Relaxed structures from a DFT study of a free-standing 0.59 nm thick (001) film of NbAs (I41md); 4 atomic layers, unlike faces with the top one Nb-terminated, with 8.3 F atoms/nm² adsorbed in an ordered layer on the top face

They can include metastable forms, forms that only their symmetry keeps from distorting, and reference structures, such as a clean host or a free molecule. Many lattices were held, and may come from another functional.

A film (2 As, 1 F and 2 Nb atoms), relaxed in PBEsol:
5
Lattice="3.4692 0 0 0 3.4692 0 0 0 18.9" pbc="T T F"
As 1.867 0.005 7.294
Nb 0.132 1.74 8.286
As 1.867 1.74 10.222
Nb 0.132 0.006 11.245
F 0.134 1.74 12.614

A film (2 As, 1 F and 2 Nb atoms), relaxed in PBEsol:
5
Lattice="3.4692 0 0 0 3.4692 0 0 0 18.9" pbc="T T F"
As 1.76 0.01 7.496
Nb 0.027 1.745 8.441
As 1.762 1.741 10.416
Nb 0.027 0.006 11.328
F 3.448 3.465 13.216

A film (2 As, 1 F and 2 Nb atoms), relaxed in PBEsol:
5
Lattice="3.4692 0 0 0 3.4692 0 0 0 18.9" pbc="T T F"
As 1.865 0.245 7.332
Nb 0.128 1.981 8.29
As 1.862 1.971 10.252
Nb 0.144 0.235 11.169
F 0.712 0.222 12.983

A film (2 As, 1 F and 2 Nb atoms), relaxed in PBEsol:
5
Lattice="3.4692 0 0 0 3.4692 0 0 0 18.9" pbc="T T F"
As 1.751 0.178 7.303
Nb 0.016 1.912 8.293
As 1.751 1.912 10.222
Nb 0.016 0.178 11.23
F 1.751 0.178 12.621

A film (2 As, 1 F and 2 Nb atoms), relaxed in r2SCAN:
5
Lattice="3.4692 0 0 0 3.4692 0 0 0 18.9" pbc="T T F"
As 1.751 0.178 7.24
Nb 0.016 1.912 8.273
As 1.751 1.912 10.225
Nb 0.016 0.178 11.264
F 1.751 0.178 12.668

A film (2 As, 1 F and 2 Nb atoms, net moment 0.8 μB), relaxed in r2SCAN:
5
Lattice="3.4692 0 0 0 3.4692 0 0 0 18.9" pbc="T T F"
As 1.751 0.178 7.24
Nb 0.016 1.912 8.267
As 1.751 1.912 10.233
Nb 0.016 0.178 11.266
F 1.751 0.178 12.664

A film (2 As, 1 F and 2 Nb atoms), relaxed in PBEsol:
5
Lattice="3.4692 0 0 0 3.4692 0 0 0 18.9" pbc="T T F"
As 2.002 0.353 7.303
Nb 0.264 2.088 8.258
As 1.995 2.088 10.224
Nb 0.274 0.353 11.139
F 0.754 0.353 12.974

A film (2 As, 1 F and 2 Nb atoms), relaxed in r2SCAN:
5
Lattice="3.4692 0 0 0 3.4692 0 0 0 18.9" pbc="T T F"
As 2 0.353 7.241
Nb 0.26 2.088 8.239
As 1.99 2.088 10.231
Nb 0.27 0.353 11.174
F 0.771 0.353 13.012
